Relaxed structures from a DFT study of Cr on Mo's site at the 1/2⟨111⟩ screw dislocation in Mo (Im-3m)

They can include metastable forms and reference structures, such as a clean host or a free molecule. Learned potentials proposed many of the starting structures, and made any amorphous part.

The defect in the dipole's cell (CrMo692), relaxed in PBEsol with the first 510 atoms held:
693
Lattice="26.8772 -24.396 1.3538 26.8772 24.396 -1.3538 0 0 8.1315" pbc="T T T"
Mo 27.551 21.079 -1.038
Mo 37.763 12.198 -0.619
Mo 18.612 9.994 -0.378
Mo 33.944 9.976 -0.445
Mo 33.944 14.419 -0.445
Mo 18.619 5.584 -0.28
Mo 22.465 7.778 -0.258
Mo 30.125 7.75 -0.296
Mo 26.304 9.98 -0.275
Mo 22.466 12.197 -0.3
Mo 30.128 12.197 -0.337
Mo 26.304 14.414 -0.275
Mo 22.464 16.616 -0.258
Mo 30.125 16.645 -0.294
Mo 30.104 3.303 -0.164
Mo 26.291 5.543 -0.197
Mo 26.291 18.851 -0.195
Mo 30.104 21.093 -0.162
Mo 18.591 1.157 -0.052
Mo 9.552 3.385 -0.087
Mo 22.445 3.35 -0.132
Mo 26.25 1.105 -0.048
Mo 26.25 23.29 -0.046
Mo 9.573 7.785 0.066
Mo 18.54 -3.298 0.217
Mo 14.756 -1.093 0.219
Mo 40.31 7.77 0.152
Mo 13.46 5.582 0.335
Mo 13.452 9.99 0.295
Mo 36.489 9.981 0.348
Mo 36.489 14.414 0.348
Mo 4.481 -1.073 0.375
Mo 50.574 -1.123 0.409
Mo 14.707 -5.544 0.492
Mo 8.275 1.167 0.533
Mo 17.328 7.789 0.514
Mo 32.672 7.75 0.537
Mo 32.672 12.197 0.495
Mo 32.671 16.646 0.538
Mo 4.43 3.369 0.609
Mo 21.183 9.991 0.593
Mo 28.854 9.975 0.601
Mo 25.027 12.197 0.622
Mo 21.183 14.403 0.593
Mo 28.854 14.42 0.602
Mo 10.887 -7.77 0.749
Mo 13.476 1.164 0.683
Mo 17.332 3.379 0.684
Mo 28.844 5.531 0.683
Mo 46.68 5.524 0.719
Mo 21.181 5.573 0.682
Mo 25.023 7.767 0.661
Mo 25.022 16.627 0.661
Mo 28.843 18.864 0.685
Mo 10.882 -3.336 0.824
Mo 28.804 1.088 0.845
Mo 24.998 3.333 0.777
Mo 8.274 5.585 0.841
Mo 24.997 21.062 0.779
Mo 24.946 -1.106 0.948
Mo 21.143 1.14 0.86
Mo 42.856 7.758 0.922
Mo 7.066 -5.528 0.996
Mo 17.288 -1.068 1.019
Mo 24.905 -18.852 1.096
Mo 24.905 -5.544 1.097
Mo 21.092 -3.304 1.065
Mo 12.16 3.405 1.129
Mo 12.16 7.783 1.13
Mo 39.037 9.986 1.128
Mo 32.578 -18.811 1.182
Mo 21.071 -16.646 1.194
Mo 28.732 -16.617 1.158
Mo 24.893 -14.415 1.175
Mo 21.069 -12.198 1.237
Mo 28.731 -12.198 1.2
Mo 24.893 -9.98 1.175
Mo 21.071 -7.75 1.196
Mo 28.732 -7.779 1.159
Mo 7.031 -1.067 1.238
Mo 17.253 -14.42 1.345
Mo 32.585 -14.402 1.279
Mo 17.252 -9.977 1.346
Mo 17.254 -5.528 1.26
Mo 35.217 7.758 1.334
Mo 16.033 9.992 1.327
Mo 35.216 12.198 1.302
Mo 35.217 16.638 1.335
Mo 13.438 -3.337 1.432
Mo 3.176 1.141 1.397
Mo 49.269 1.088 1.41
Mo 16.046 5.584 1.418
Mo 31.4 9.973 1.448
Mo 31.4 14.422 1.449
Mo 13.434 -12.198 1.52
Mo 13.433 -7.771 1.506
Mo 31.394 5.524 1.536
Mo 19.9 7.787 1.502
Mo 23.747 9.985 1.53
Mo 19.897 12.197 1.456
Mo 27.58 12.197 1.513
Mo 23.747 14.409 1.53
Mo 31.394 18.871 1.538
Mo 10.846 1.166 1.581
Mo 6.988 3.379 1.576
Mo 19.891 3.368 1.649
Mo 23.737 5.558 1.61
Mo 27.576 7.757 1.552
Mo 27.576 16.637 1.553
Mo 23.736 18.836 1.611
Mo 16.045 1.166 1.726
Mo 27.551 3.316 1.671
Mo 27.551 21.079 1.672
Mo 27.5 -23.273 1.845
Mo 9.613 -5.544 1.763
Mo 27.5 -1.123 1.845
Mo 23.697 1.122 1.766
Mo 23.645 -21.079 1.938
Mo 23.645 -3.317 1.94
Mo 19.838 -1.074 1.882
Mo 10.861 5.582 1.923
Mo 41.585 9.981 1.909
Mo 27.46 -18.837 2
Mo 27.46 -5.559 2.001
Mo 5.78 -3.297 2.04
Mo 9.564 -1.092 2.039
Mo 23.621 -16.638 2.058
Mo 31.297 -16.608 2.109
Mo 27.449 -14.409 2.081
Mo 23.616 -12.198 2.098
Mo 27.449 -9.986 2.081
Mo 23.62 -7.758 2.059
Mo 19.802 -5.525 2.075
Mo 15.989 -3.308 2.129
Mo 37.763 7.77 2.105
Mo 37.763 12.198 2.091
Mo 19.796 -14.423 2.162
Mo 31.3 -12.198 2.155
Mo 19.796 -9.974 2.163
Mo 1.927 -1.089 2.201
Mo 14.747 7.785 2.193
Mo 35.164 -14.403 2.285
Mo 15.981 -12.198 2.309
Mo 15.98 -7.759 2.277
Mo 51.823 1.105 2.303
Mo 5.729 1.157 2.31
Mo 14.768 3.384 2.347
Mo 18.612 9.994 2.332
Mo 33.944 9.976 2.265
Mo 33.944 14.419 2.266
Mo 47.969 3.303 2.419
Mo 18.619 5.584 2.431
Mo 30.125 7.75 2.415
Mo 26.304 9.98 2.436
Mo 22.466 12.197 2.411
Mo 30.128 12.197 2.373
Mo 26.304 14.414 2.436
Mo 30.125 16.645 2.417
Mo 12.16 -9.986 2.483
Mo 12.16 -5.555 2.483
Mo 12.159 -1.109 2.486
Mo 30.104 3.303 2.546
Mo 26.291 5.543 2.514
Mo 22.465 7.778 2.452
Mo 22.464 16.616 2.452
Mo 26.291 18.851 2.515
Mo 30.104 21.093 2.549
Mo 9.552 3.385 2.624
Mo 22.445 3.35 2.579
Mo 26.25 1.105 2.663
Mo 18.591 1.157 2.659
Mo 26.25 23.29 2.665
Mo 26.199 -21.062 2.832
Mo 8.331 -3.307 2.838
Mo 26.198 -3.333 2.834
Mo 22.392 -1.089 2.766
Mo 9.573 7.785 2.777
Mo 22.353 -18.865 2.926
Mo 30.016 -18.822 2.929
Mo 26.174 -16.628 2.949
Mo 26.174 -7.768 2.95
Mo 22.352 -5.531 2.928
Mo 18.54 -3.298 2.928
Mo 14.756 -1.093 2.93
Mo 40.31 7.77 2.862
Mo 22.342 -14.42 3.009
Mo 30.013 -14.404 3.018
Mo 26.17 -12.198 2.989
Mo 22.342 -9.975 3.01
Mo 30.013 -9.992 3.018
Mo 13.46 5.582 3.046
Mo 13.452 9.99 3.005
Mo 18.525 -16.647 3.072
Mo 33.869 -16.606 3.099
Mo 18.525 -12.198 3.116
Mo 18.525 -7.75 3.074
Mo 4.481 -1.073 3.086
Mo 50.574 -1.123 3.12
Mo 36.489 9.981 3.058
Mo 36.489 14.414 3.059
Mo 14.707 -5.544 3.203
Mo 8.275 1.167 3.243
Mo 17.328 7.789 3.224
Mo 32.672 7.75 3.247
Mo 32.672 12.197 3.205
Mo 32.671 16.646 3.249
Mo 37.745 -14.406 3.317
Mo 14.708 -9.982 3.263
Mo 4.43 3.369 3.32
Mo 21.183 9.991 3.303
Mo 28.854 9.975 3.312
Mo 25.027 12.197 3.332
Mo 21.183 14.403 3.303
Mo 28.854 14.42 3.313
Mo 13.476 1.164 3.394
Mo 17.332 3.379 3.394
Mo 28.844 5.531 3.393
Mo 46.68 5.524 3.429
Mo 21.181 5.573 3.393
Mo 25.023 7.767 3.371
Mo 25.022 16.627 3.372
Mo 28.844 18.864 3.396
Mo 10.887 -7.77 3.459
Mo 10.882 -3.336 3.535
Mo 24.998 3.333 3.488
Mo 24.997 21.062 3.489
Mo 21.143 1.14 3.571
Mo 28.804 1.088 3.556
Mo 8.274 5.585 3.552
Mo 42.856 7.758 3.633
Mo 28.753 -21.045 3.743
Mo 7.066 -5.528 3.707
Mo 17.288 -1.068 3.73
Mo 24.946 -1.106 3.658
Mo 24.905 -18.852 3.806
Mo 24.905 -5.544 3.808
Mo 21.092 -3.304 3.775
Mo 12.16 3.405 3.839
Mo 12.16 7.783 3.84
Mo 39.037 9.986 3.839
Mo 32.578 -18.811 3.893
Mo 21.071 -16.646 3.905
Mo 28.732 -16.617 3.869
Mo 24.893 -14.415 3.885
Mo 21.069 -12.198 3.948
Mo 28.731 -12.198 3.911
Mo 24.893 -9.98 3.886
Mo 21.071 -7.75 3.906
Mo 28.732 -7.779 3.869
Mo 7.031 -1.067 3.949
Mo 32.585 -14.402 3.989
Mo 17.254 -5.528 3.97
Mo 35.217 7.758 4.045
Mo 16.033 9.992 4.037
Mo 35.216 12.198 4.013
Mo 35.217 16.638 4.045
Mo 17.253 -14.42 4.055
Mo 17.253 -9.977 4.056
Mo 13.438 -3.337 4.143
Mo 3.176 1.141 4.108
Mo 49.269 1.088 4.12
Mo 16.046 5.584 4.129
Mo 13.434 -12.198 4.23
Mo 13.433 -7.771 4.217
Mo 31.394 5.524 4.246
Mo 19.9 7.787 4.213
Mo 23.747 9.985 4.24
Mo 31.4 9.973 4.158
Mo 19.897 12.197 4.166
Mo 27.58 12.197 4.223
Mo 23.747 14.409 4.24
Mo 31.4 14.422 4.159
Mo 31.394 18.871 4.248
Mo 10.846 1.166 4.292
Mo 6.988 3.379 4.286
Mo 23.737 5.558 4.321
Mo 27.576 7.757 4.262
Mo 27.576 16.637 4.264
Mo 23.736 18.836 4.321
Mo 16.045 1.166 4.437
Mo 27.551 3.316 4.381
Mo 19.891 3.368 4.359
Mo 27.551 21.079 4.383
Mo 9.613 -5.544 4.473
Mo 23.697 1.122 4.476
Mo 27.5 -23.273 4.556
Mo 23.645 -21.079 4.649
Mo 19.838 -1.074 4.593
Mo 27.5 -1.123 4.556
Mo 10.861 5.582 4.634
Mo 41.585 9.981 4.619
Mo 27.46 -18.837 4.71
Mo 27.46 -5.559 4.711
Mo 23.645 -3.317 4.651
Mo 9.564 -1.092 4.749
Mo 23.621 -16.638 4.768
Mo 31.297 -16.608 4.82
Mo 27.449 -14.409 4.792
Mo 23.616 -12.198 4.809
Mo 27.449 -9.986 4.792
Mo 23.62 -7.758 4.77
Mo 19.802 -5.525 4.785
Mo 5.78 -3.298 4.751
Mo 15.989 -3.308 4.839
Mo 37.763 7.77 4.815
Mo 37.763 12.198 4.802
Mo 19.796 -14.423 4.873
Mo 31.3 -12.198 4.865
Mo 19.796 -9.974 4.874
Mo 1.927 -1.089 4.911
Mo 14.747 7.785 4.903
Mo 35.164 -14.403 4.996
Mo 15.981 -12.198 5.019
Mo 15.98 -7.759 4.987
Mo 51.823 1.105 5.013
Mo 5.729 1.157 5.021
Mo 18.612 9.994 5.043
Mo 33.944 9.976 4.976
Mo 33.944 14.419 4.976
Mo 47.969 3.303 5.129
Mo 14.768 3.384 5.058
Mo 18.619 5.584 5.141
Mo 30.125 7.75 5.125
Mo 26.304 9.98 5.146
Mo 22.466 12.197 5.121
Mo 30.128 12.197 5.084
Mo 26.304 14.414 5.146
Mo 30.125 16.645 5.127
Mo 12.16 -9.986 5.193
Mo 12.16 -5.555 5.193
Mo 12.159 -1.109 5.196
Mo 26.291 5.543 5.224
Mo 22.465 7.778 5.163
Mo 22.464 16.616 5.163
Mo 26.291 18.851 5.226
Mo 30.104 3.303 5.257
Mo 9.552 3.385 5.334
Mo 22.445 3.35 5.289
Mo 30.104 21.093 5.259
Mo 26.25 1.105 5.373
Mo 18.591 1.157 5.369
Mo 26.25 23.29 5.375
Mo 26.199 -21.062 5.543
Mo 8.331 -3.307 5.549
Mo 26.198 -3.333 5.544
Mo 22.392 -1.089 5.476
Mo 9.573 7.785 5.487
Mo 22.353 -18.865 5.636
Mo 30.016 -18.822 5.64
Mo 22.352 -5.531 5.639
Mo 18.54 -3.298 5.638
Mo 14.756 -1.093 5.64
Mo 40.31 7.77 5.573
Mo 26.174 -16.628 5.66
Mo 22.342 -14.42 5.719
Mo 30.013 -14.404 5.729
Mo 26.17 -12.198 5.7
Mo 22.342 -9.975 5.72
Mo 30.013 -9.992 5.729
Mo 26.174 -7.768 5.661
Mo 13.452 9.99 5.716
Mo 18.525 -16.647 5.783
Mo 33.869 -16.606 5.809
Mo 18.525 -12.198 5.827
Mo 18.525 -7.75 5.785
Mo 4.481 -1.073 5.796
Mo 50.574 -1.123 5.83
Mo 13.46 5.582 5.756
Mo 36.489 9.981 5.769
Mo 36.489 14.414 5.769
Mo 14.707 -5.544 5.913
Mo 17.328 7.789 5.935
Mo 32.672 12.197 5.916
Mo 37.745 -14.406 6.027
Mo 14.708 -9.982 5.973
Mo 8.275 1.167 5.954
Mo 4.43 3.369 6.03
Mo 32.672 7.75 5.958
Mo 21.183 9.991 6.014
Mo 28.854 9.975 6.022
Mo 25.027 12.197 6.043
Mo 21.183 14.403 6.014
Mo 28.854 14.42 6.024
Mo 32.671 16.646 5.96
Mo 13.476 1.164 6.105
Mo 17.332 3.379 6.105
Mo 28.844 5.531 6.104
Mo 46.68 5.524 6.14
Mo 21.181 5.573 6.103
Mo 25.023 7.767 6.082
Mo 25.022 16.627 6.083
Mo 28.844 18.864 6.107
Mo 10.887 -7.77 6.17
Mo 10.882 -3.336 6.245
Mo 24.998 3.333 6.198
Mo 24.997 21.062 6.2
Mo 21.143 1.14 6.281
Mo 28.804 1.088 6.266
Mo 8.274 5.585 6.262
Mo 42.856 7.758 6.343
Mo 7.066 -5.528 6.417
Mo 17.288 -1.068 6.44
Mo 24.946 -1.106 6.369
Mo 28.753 -21.045 6.454
Mo 24.905 -18.852 6.517
Mo 24.905 -5.544 6.518
Mo 21.092 -3.304 6.486
Mo 39.037 9.986 6.549
Mo 32.578 -18.811 6.603
Mo 21.071 -16.646 6.615
Mo 28.732 -16.617 6.579
Mo 24.893 -14.415 6.596
Mo 28.731 -12.198 6.621
Mo 24.893 -9.98 6.596
Mo 21.071 -7.75 6.617
Mo 28.732 -7.779 6.58
Mo 12.16 3.405 6.55
Mo 12.16 7.783 6.551
Mo 32.585 -14.402 6.7
Mo 21.069 -12.198 6.658
Mo 17.254 -5.528 6.681
Mo 7.031 -1.067 6.659
Mo 16.033 9.992 6.748
Mo 35.216 12.198 6.724
Mo 17.253 -14.42 6.766
Mo 17.253 -9.977 6.767
Mo 3.176 1.141 6.819
Mo 49.269 1.088 6.83
Mo 16.046 5.584 6.839
Mo 35.217 7.758 6.756
Mo 35.217 16.638 6.756
Mo 13.434 -12.198 6.941
Mo 13.433 -7.771 6.927
Mo 13.438 -3.337 6.854
Mo 19.9 7.787 6.924
Mo 31.4 9.973 6.869
Mo 19.897 12.197 6.877
Mo 27.58 12.197 6.934
Mo 31.4 14.422 6.87
Mo 10.846 1.166 7.003
Mo 6.988 3.379 6.997
Mo 31.394 5.524 6.957
Mo 23.737 5.558 7.032
Mo 27.576 7.757 6.973
Mo 23.747 9.985 6.951
Mo 23.747 14.409 6.951
Mo 27.576 16.637 6.974
Mo 23.736 18.836 7.032
Mo 31.394 18.871 6.959
Mo 16.045 1.166 7.148
Mo 27.551 3.316 7.092
Mo 19.891 3.368 7.07
Mo 9.613 -5.544 7.184
Mo 23.697 1.122 7.187
Mo 27.5 -23.273 7.266
Mo 19.838 -1.074 7.304
Mo 27.5 -1.123 7.266
Mo 10.861 5.582 7.345
Mo 41.585 9.981 7.329
Mo 23.645 -21.079 7.359
Mo 27.46 -18.837 7.421
Mo 27.46 -5.559 7.421
Mo 23.645 -3.317 7.361
Mo 23.621 -16.638 7.479
Mo 31.297 -16.608 7.53
Mo 27.449 -14.409 7.502
Mo 23.616 -12.198 7.519
Mo 27.449 -9.986 7.502
Mo 23.62 -7.758 7.48
Mo 19.802 -5.525 7.496
Mo 5.78 -3.297 7.462
Mo 15.989 -3.308 7.55
Mo 9.564 -1.092 7.46
Mo 37.763 7.77 7.526
Mo 19.796 -14.423 7.583
Mo 31.3 -12.198 7.575
Mo 19.796 -9.974 7.584
Mo 1.927 -1.089 7.622
Mo 14.747 7.785 7.614
Mo 35.164 -14.403 7.705
Mo 15.981 -12.198 7.729
Mo 15.98 -7.759 7.698
Mo 51.823 1.105 7.724
Mo 5.729 1.157 7.732
Mo 47.969 3.303 7.84
Mo 14.768 3.384 7.769
Mo 12.16 -9.986 7.904
Mo 12.16 -5.555 7.904
Mo 12.159 -1.109 7.907
Mo 22.392 -1.089 8.187
Mo 26.199 -21.062 8.253
Mo 22.353 -18.865 8.346
Mo 22.352 -5.531 8.349
Mo 8.33 -3.307 8.26
Mo 26.198 -3.333 8.254
Mo 30.016 -18.822 8.35
Mo 26.174 -16.628 8.37
Mo 22.342 -14.42 8.429
Mo 30.013 -14.404 8.439
Mo 26.17 -12.198 8.41
Mo 22.342 -9.975 8.43
Mo 30.013 -9.992 8.439
Mo 26.174 -7.768 8.371
Mo 18.525 -16.647 8.493
Mo 33.869 -16.606 8.519
Mo 18.525 -12.198 8.537
Mo 18.525 -7.75 8.495
Mo 37.745 -14.406 8.737
Mo 14.708 -9.982 8.684
Mo 28.753 -21.045 9.164
Mo 14.741 12.199 -0.55
Mo 18.61 14.402 -0.378
Mo 44.13 5.525 -0.095
Mo 40.312 3.329 0.077
Mo 33.874 -3.38 0.21
Mo 37.773 -1.238 0.202
Mo 46.763 -3.369 0.295
Mo 42.908 -1.171 0.375
Mo 36.491 5.542 0.407
Mo 46.712 1.072 0.527
Mo 17.32 12.199 0.467
Mo 37.745 -9.987 0.605
Mo 37.752 -5.56 0.554
Mo 36.455 1.071 0.67
Mo 32.659 3.296 0.681
Mo 21.178 18.822 0.684
Mo 41.621 -7.78 0.835
Mo 42.864 3.304 0.775
Mo 32.613 -1.159 0.946
Mo 28.754 -3.35 1.031
Mo 41.626 -3.387 0.987
Mo 45.492 -5.584 1.075
Mo 39.028 1.094 1.125
Mo 39.036 5.553 1.127
Mo 32.583 -5.583 1.177
Mo 36.456 -3.389 1.247
Mo 49.319 -3.351 1.223
Mo 32.586 -9.993 1.278
Mo 45.464 -1.158 1.305
Mo 16.031 14.406 1.327
Mo 36.456 -12.196 1.45
Mo 36.454 -7.778 1.418
Mo 35.212 3.301 1.477
Mo 19.898 16.608 1.503
Mo 40.328 -9.987 1.649
Mo 41.63 1.095 1.582
Mo 45.416 3.296 1.573
Mo 40.33 -5.573 1.684
Mo 31.361 1.072 1.726
Mo 41.583 5.542 1.849
Mo 44.202 -7.788 1.868
Mo 35.167 -1.17 1.872
Mo 31.311 -3.369 1.958
Mo 44.203 -3.377 2.042
Mo 31.298 -7.787 2.108
Mo 40.366 -1.147 2.065
Mo 35.16 -5.58 2.187
Mo 48.018 -1.142 2.216
Mo 37.76 3.332 2.174
Mo 14.741 12.199 2.161
Mo 35.166 -9.989 2.283
Mo 18.61 14.402 2.333
Mo 39.035 -3.392 2.438
Mo 44.163 1.066 2.378
Mo 33.944 5.526 2.35
Mo 39.037 -12.197 2.482
Mo 39.036 -7.777 2.48
Mo 33.913 1.064 2.585
Mo 44.13 5.527 2.615
Mo 30.057 -1.141 2.748
Mo 42.916 -5.58 2.772
Mo 40.314 3.336 2.788
Mo 30.018 -5.573 2.927
Mo 33.875 -3.379 2.918
Mo 37.728 -1.165 2.904
Mo 46.763 -3.368 3.006
Mo 33.876 -12.197 3.144
Mo 33.872 -7.787 3.095
Mo 42.921 -1.168 3.088
Mo 36.49 5.542 3.117
Mo 46.714 1.072 3.238
Mo 17.321 12.198 3.178
Mo 37.746 -9.987 3.316
Mo 37.744 -5.569 3.274
Mo 36.445 1.091 3.383
Mo 32.658 3.296 3.392
Mo 21.178 18.822 3.394
Mo 41.621 -7.78 3.546
Mo 42.864 3.306 3.488
Mo 28.754 -3.35 3.741
Mo 41.631 -3.382 3.703
Mo 32.611 -1.158 3.656
Mo 45.491 -5.583 3.786
Mo 39.037 1.113 3.836
Mo 39.036 5.552 3.839
Mo 32.582 -5.582 3.887
Mo 49.319 -3.351 3.934
Mo 32.586 -9.993 3.988
Mo 36.442 -3.382 3.969
Mo 45.462 -1.159 4.018
Mo 16.031 14.406 4.037
Mo 36.453 -7.779 4.128
Mo 36.456 -12.196 4.16
Mo 35.209 3.306 4.188
Mo 19.898 16.608 4.213
Mo 41.628 1.09 4.292
Mo 45.415 3.295 4.283
Mo 40.328 -9.987 4.359
Mo 40.329 -5.57 4.4
Mo 31.36 1.072 4.436
Mo 44.201 -7.787 4.578
Mo 35.152 -1.167 4.585
Mo 41.583 5.542 4.56
Mo 31.31 -3.368 4.669
Mo 31.298 -7.787 4.818
Mo 44.199 -3.379 4.755
Mo 40.344 -1.167 4.764
Mo 35.157 -5.579 4.9
Mo 48.017 -1.142 4.927
Mo 37.761 3.336 4.887
Mo 14.741 12.199 4.871
Mo 35.165 -9.99 4.994
Mo 18.61 14.402 5.043
Mo 44.16 1.064 5.09
Mo 33.944 5.526 5.061
Mo 39.037 -12.196 5.193
Mo 39.038 -7.777 5.193
Mo 39.039 -3.393 5.237
Mo 33.911 1.066 5.297
Mo 44.13 5.526 5.326
Mo 42.914 -5.581 5.486
Mo 30.056 -1.141 5.459
Mo 40.315 3.331 5.501
Mo 30.018 -5.573 5.637
Mo 33.87 -3.377 5.631
Mo 37.706 -1.145 5.603
Mo 46.762 -3.369 5.716
Mo 33.871 -7.787 5.806
Mo 42.906 -1.171 5.801
Mo 36.491 5.542 5.828
Mo 33.876 -12.197 5.854
Mo 46.712 1.071 5.949
Mo 17.321 12.198 5.888
Mo 37.746 -9.987 6.026
Mo 37.744 -5.572 5.99
Mo 36.444 1.095 6.093
Mo 32.658 3.296 6.102
Mo 21.178 18.822 6.105
Mo 42.862 3.301 6.198
Mo 41.62 -7.779 6.256
Mo 41.618 -3.39 6.424
Mo 32.61 -1.158 6.369
Mo 45.491 -5.584 6.497
Mo 28.753 -3.35 6.452
Mo 39.047 1.094 6.547
Mo 32.582 -5.583 6.598
Mo 49.319 -3.351 6.644
Mo 39.037 5.553 6.55
Mo 32.586 -9.993 6.699
Mo 36.447 -3.386 6.685
Mo 45.461 -1.159 6.728
Mo 16.032 14.406 6.747
Mo 36.453 -7.779 6.839
Mo 36.456 -12.196 6.871
Mo 35.21 3.304 6.901
Mo 19.898 16.609 6.924
Mo 41.619 1.07 7.004
Mo 45.414 3.295 6.993
Mo 40.328 -9.987 7.069
Mo 40.321 -5.561 7.12
Mo 31.362 1.072 7.148
Mo 44.201 -7.788 7.288
Mo 35.165 -1.17 7.298
Mo 41.583 5.542 7.27
Mo 31.31 -3.368 7.38
Mo 31.299 -7.786 7.529
Mo 44.2 -3.38 7.463
Mo 40.299 -1.241 7.466
Mo 35.156 -5.583 7.61
Mo 48.018 -1.142 7.637
Mo 37.762 3.33 7.598
Mo 35.165 -9.99 7.705
Mo 44.158 1.064 7.799
Mo 33.944 5.525 7.772
Mo 39.037 -12.196 7.903
Mo 39.037 -7.777 7.902
Cr 39.037 -3.475 7.904
Mo 33.916 1.064 8.007
Mo 42.917 -5.584 8.194
Mo 30.057 -1.141 8.17
Mo 30.018 -5.574 8.348
Mo 33.872 -7.787 8.517
Mo 33.876 -12.197 8.565
